Relaxed surfaces of Sc7In3S12 (C2/c)

Miller indices refer to the conventional cell with roughly a = 11.1 Å, b = 6.4 Å, c = 27.2 Å, beta = 90.1°. A slab's termination, or an adsorbate's site, needn't be the most stable one. Unless it was free, the lattice is the bulk crystal's, which may come from another functional.

A (001) slab (12 In, 48 S and 28 Sc atoms), relaxed in r2SCAN+rVV10 with the first 58 atoms held:
88
Lattice="6.3939 0 0 0.0002 11.0746 0 0 0 42.0411" pbc="T T F"
S 2.058 0.011 12.707
S 5.338 1.81 12.707
S 2.141 3.749 12.708
S 5.255 5.548 12.707
S 2.141 7.348 12.707
S 5.338 9.287 12.708
Sc 6.376 0.011 14.235
Sc 3.179 5.548 14.235
S 4.299 0.01 15.764
S 1.019 1.809 15.762
S 4.217 3.748 15.764
S 1.102 5.547 15.764
S 4.216 7.346 15.762
S 1.02 9.285 15.764
Sc 2.12 0.009 17.207
Sc 5.307 1.861 17.212
Sc 2.111 3.696 17.211
Sc 5.317 5.546 17.207
Sc 2.11 7.398 17.212
Sc 5.308 9.234 17.211
S 6.366 0.023 18.692
S 3.172 1.845 18.652
S 6.386 3.703 18.651
S 3.169 5.56 18.692
S 6.369 7.382 18.652
S 3.189 9.241 18.651
In 4.237 0.005 20.566
In 1.04 5.543 20.566
In 1.052 1.844 21.021
In 4.249 7.381 21.021
In 4.262 3.682 21.475
In 1.065 9.22 21.475
S 3.212 5.535 23.349
S 0.015 11.073 23.349
S 3.193 1.855 23.39
S 6.387 3.68 23.39
S 6.39 7.393 23.39
S 3.191 9.217 23.39
Sc 2.137 -0.001 24.829
Sc 5.324 1.851 24.834
Sc 2.127 3.687 24.83
Sc 5.334 5.537 24.829
Sc 2.127 7.388 24.834
Sc 5.324 9.224 24.83
S 4.316 -0.001 26.278
S 1.039 1.798 26.279
S 4.235 3.739 26.277
S 1.119 5.536 26.278
S 4.236 7.335 26.279
S 1.038 9.276 26.277
Sc 0 0 27.806
Sc 3.197 5.537 27.806
S 2.078 0.001 29.334
S 5.356 1.799 29.334
S 2.158 3.74 29.333
S 5.275 5.538 29.334
S 2.159 7.336 29.334
S 5.355 9.277 29.333
In 2.112 3.683 7.934
In 5.333 5.712 7.959
In 2.054 10.932 7.953
S 6.392 0.019 9.798
S 3.165 1.858 9.797
S 6.382 3.725 9.801
S 3.19 5.519 9.779
S 6.37 7.382 9.835
S 3.181 9.243 9.826
Sc 1.057 9.25 11.234
Sc 4.257 11.068 11.237
Sc 1.043 1.836 11.256
Sc 4.242 3.688 11.281
Sc 1.024 5.565 11.279
Sc 4.253 7.425 11.261
Sc 4.25 0.019 30.779
Sc 1.084 1.874 30.793
Sc 4.274 3.676 30.799
Sc 1.068 5.52 30.791
Sc 4.252 7.368 30.777
Sc 1.064 9.229 30.757
S 3.208 1.842 32.211
S 6.392 3.688 32.214
S 3.189 5.55 32.236
S 0.009 7.41 32.242
S 3.199 9.209 32.242
S 6.374 11.072 32.266
In 5.276 1.997 34.076
In 2.17 7.224 34.093
In 5.336 9.265 34.109
